Relaxed structures: Fm-3m CsH(100) on P63/mmc BN(0001)

4 cells of CsH(100) on 15 of BN(0001), with [01-1] along [7-5-20]; the film is strained by +2.9% and −0.9% in the plane and +0.1% along its normal. The learned potential PET-MAD placed the film on the substrate, for up to three pairs of terminations. DFT then relaxed up to 6 Å on each side of the interface, with the rest of the substrate held and the rest of the film rigid, and the same atoms of each slab alone.

The interface (90 B, 24 Cs, 24 H and 90 N atoms), relaxed in r2SCAN+rVV10:
228
Lattice="-2.5023 8.6682 0 -8.758 -2.1671 0 0 0 50.4" pbc="T T F"
N -7.49 -1.444 7.215
B -8.741 -0.722 7.216
B -6.239 -0.722 7.216
B -3.737 -0.722 7.216
N -8.741 0.723 7.215
N -6.239 0.723 7.215
N -3.737 0.723 7.215
N -1.235 0.723 7.215
B -7.49 1.445 7.216
B -4.988 1.445 7.216
B -2.486 1.445 7.216
N -9.993 2.89 7.215
N -7.49 2.89 7.215
N -4.988 2.89 7.215
N -2.486 2.89 7.215
B -8.741 3.612 7.216
B -6.239 3.612 7.216
B -3.737 3.612 7.216
B -1.234 3.612 7.216
N -8.741 5.057 7.215
N -6.239 5.057 7.215
N -3.737 5.057 7.215
B -9.992 5.779 7.216
B -7.49 5.779 7.216
B -4.988 5.779 7.216
B -2.486 5.779 7.216
N -7.49 7.224 7.215
N -4.988 7.224 7.215
N -2.486 7.224 7.215
B -3.737 7.946 7.216
B -7.516 -1.454 10.539
N -8.768 -0.732 10.539
N -6.265 -0.732 10.539
N -3.763 -0.732 10.539
B -8.768 0.713 10.539
B -6.265 0.713 10.539
B -3.763 0.713 10.539
B -1.261 0.713 10.539
N -7.517 1.436 10.539
N -5.014 1.436 10.539
N -2.512 1.436 10.539
B -10.019 2.88 10.539
B -7.516 2.88 10.539
B -5.014 2.88 10.539
B -2.512 2.88 10.539
N -8.768 3.603 10.539
N -6.265 3.603 10.539
N -3.763 3.603 10.539
N -1.261 3.603 10.539
B -8.768 5.047 10.539
B -6.265 5.047 10.539
B -3.763 5.047 10.539
N -10.019 5.77 10.539
N -7.517 5.77 10.539
N -5.014 5.77 10.539
N -2.512 5.77 10.539
B -7.516 7.214 10.539
B -5.014 7.214 10.539
B -2.512 7.214 10.539
N -3.763 7.937 10.539
N -7.507 -1.445 13.907
B -8.758 -0.722 13.907
B -6.256 -0.722 13.907
B -3.753 -0.722 13.907
N -8.758 0.722 13.907
N -6.256 0.722 13.907
N -3.753 0.722 13.907
N -1.251 0.722 13.907
B -7.507 1.445 13.907
B -5.005 1.445 13.907
B -2.502 1.445 13.907
N -10.009 2.889 13.907
N -7.507 2.889 13.907
N -5.005 2.889 13.907
N -2.502 2.889 13.907
B -8.758 3.612 13.907
B -6.256 3.612 13.907
B -3.753 3.612 13.907
B -1.251 3.612 13.907
N -8.758 5.056 13.907
N -6.256 5.056 13.907
N -3.753 5.056 13.907
B -10.009 5.779 13.907
B -7.507 5.779 13.907
B -5.005 5.779 13.907
B -2.502 5.779 13.907
N -7.507 7.223 13.907
N -5.005 7.223 13.907
N -2.502 7.223 13.907
B -3.753 7.946 13.907
B -7.507 -1.445 17.143
N -8.758 -0.722 17.143
N -6.256 -0.722 17.143
N -3.753 -0.722 17.143
B -8.758 0.722 17.143
B -6.256 0.722 17.143
B -3.753 0.722 17.143
B -1.251 0.722 17.143
N -7.507 1.445 17.143
N -5.005 1.445 17.143
N -2.502 1.445 17.143
B -10.009 2.889 17.143
B -7.507 2.889 17.143
B -5.005 2.889 17.143
B -2.502 2.889 17.143
N -8.758 3.612 17.143
N -6.256 3.612 17.143
N -3.753 3.612 17.143
N -1.251 3.612 17.143
B -8.758 5.056 17.143
B -6.256 5.056 17.143
B -3.753 5.056 17.143
N -10.009 5.779 17.143
N -7.507 5.779 17.143
N -5.005 5.779 17.143
N -2.502 5.779 17.143
B -7.507 7.223 17.143
B -5.005 7.223 17.143
B -2.502 7.223 17.143
N -3.753 7.946 17.143
N -7.502 -1.447 20.477
B -8.753 -0.724 20.477
B -6.251 -0.725 20.477
B -3.748 -0.724 20.478
N -8.753 0.72 20.478
N -6.25 0.72 20.479
N -3.748 0.72 20.479
N -1.246 0.72 20.479
B -7.501 1.443 20.477
B -4.999 1.443 20.477
B -2.497 1.443 20.478
N -10.004 2.887 20.476
N -7.502 2.887 20.476
N -4.999 2.887 20.479
N -2.497 2.887 20.479
B -8.753 3.61 20.476
B -6.25 3.61 20.477
B -3.748 3.61 20.478
B -1.246 3.61 20.477
N -8.753 5.055 20.474
N -6.251 5.054 20.478
N -3.748 5.054 20.478
B -10.004 5.777 20.476
B -7.502 5.777 20.476
B -4.999 5.777 20.478
B -2.497 5.777 20.477
N -7.502 7.222 20.478
N -4.999 7.221 20.48
N -2.497 7.221 20.479
B -3.748 7.944 20.478
B -7.498 -1.454 23.822
N -8.75 -0.734 23.813
N -6.246 -0.734 23.796
N -3.746 -0.735 23.808
B -8.748 0.709 23.807
B -6.248 0.709 23.813
B -3.743 0.71 23.824
B -1.243 0.712 23.808
N -7.498 1.434 23.818
N -4.996 1.433 23.829
N -2.493 1.434 23.796
B -9.999 2.88 23.794
B -7.501 2.879 23.804
B -4.994 2.879 23.809
B -2.495 2.876 23.789
N -8.75 3.6 23.77
N -6.247 3.599 23.824
N -3.744 3.599 23.801
N -1.242 3.6 23.805
B -8.75 5.041 23.808
B -6.245 5.044 23.815
B -3.746 5.044 23.826
N -10 5.767 23.823
N -7.498 5.767 23.813
N -4.997 5.768 23.82
N -2.494 5.767 23.814
B -7.499 7.213 23.791
B -4.997 7.212 23.814
B -2.493 7.211 23.8
N -3.744 7.934 23.817
Cs -7.029 6.439 27.246
H -7.357 -0.609 27.331
H -2.99 0.477 27.319
Cs -5.813 2.107 27.268
Cs -1.424 3.163 27.288
H -8.611 3.729 27.328
H -4.221 4.809 27.328
Cs -2.663 7.517 27.285
Cs -7.345 -0.607 30.429
Cs -2.976 0.477 30.426
H -5.787 2.105 30.434
H -1.406 3.184 30.438
Cs -8.601 3.729 30.426
Cs -4.222 4.81 30.429
H -7.034 6.436 30.428
H -2.661 7.523 30.438
H -7.346 -0.606 33.577
H -2.967 0.477 33.577
Cs -5.782 2.103 33.577
Cs -1.403 3.186 33.577
H -8.597 3.728 33.577
H -4.218 4.811 33.577
Cs -7.033 6.437 33.577
Cs -2.654 7.52 33.577
Cs -7.346 -0.606 36.739
Cs -2.967 0.477 36.739
H -5.782 2.103 36.739
H -1.403 3.186 36.739
Cs -8.597 3.728 36.739
Cs -4.218 4.811 36.739
H -7.033 6.437 36.739
H -2.654 7.52 36.739
H -7.353 -0.607 39.923
H -2.974 0.476 39.923
Cs -5.771 2.111 39.907
Cs -1.392 3.195 39.907
H -8.604 3.727 39.923
H -4.225 4.81 39.923
Cs -7.022 6.445 39.907
Cs -2.643 7.529 39.907
H -5.785 2.096 42.996
H -1.406 3.179 42.996
H -7.037 6.43 42.996
H -2.658 7.513 42.996
Cs -7.346 -0.608 43.066
Cs -2.967 0.475 43.066
Cs -8.597 3.726 43.066
Cs -4.218 4.809 43.066

The strained slab of Fm-3m CsH(100) alone (24 Cs and 24 H atoms), relaxed in r2SCAN+rVV10:
48
Lattice="-2.5023 8.6682 0 -8.758 -2.1671 0 0 0 30.24" pbc="T T F"
Cs -5.788 2.106 7.223
Cs -1.402 3.181 7.184
Cs -7.029 6.432 7.188
H -7.347 -0.612 7.309
H -2.979 0.471 7.313
H -8.612 3.724 7.318
H -4.223 4.806 7.311
Cs -2.654 7.522 7.251
H -1.396 3.178 10.325
H -7.025 6.43 10.333
Cs -7.329 -0.605 10.396
Cs -2.957 0.474 10.395
H -5.777 2.1 10.355
Cs -8.588 3.724 10.395
Cs -4.204 4.808 10.394
H -2.648 7.519 10.371
H -7.329 -0.603 13.567
H -2.95 0.481 13.567
Cs -5.766 2.106 13.567
Cs -1.387 3.19 13.567
H -8.581 3.731 13.567
H -4.202 4.815 13.567
Cs -7.017 6.44 13.567
Cs -2.638 7.524 13.567
Cs -7.329 -0.603 16.729
Cs -2.95 0.481 16.729
H -5.766 2.106 16.729
H -1.387 3.19 16.729
Cs -8.581 3.731 16.729
Cs -4.202 4.815 16.729
H -7.017 6.44 16.729
H -2.638 7.524 16.729
H -7.336 -0.604 19.913
H -2.957 0.48 19.913
Cs -5.754 2.115 19.897
Cs -1.375 3.198 19.897
H -8.588 3.73 19.913
H -4.209 4.814 19.913
Cs -7.005 6.449 19.897
Cs -2.626 7.532 19.897
H -5.769 2.099 22.986
H -1.39 3.183 22.986
H -7.02 6.433 22.986
H -2.641 7.517 22.986
Cs -7.329 -0.605 23.056
Cs -2.95 0.479 23.056
Cs -8.581 3.729 23.056
Cs -4.202 4.813 23.056
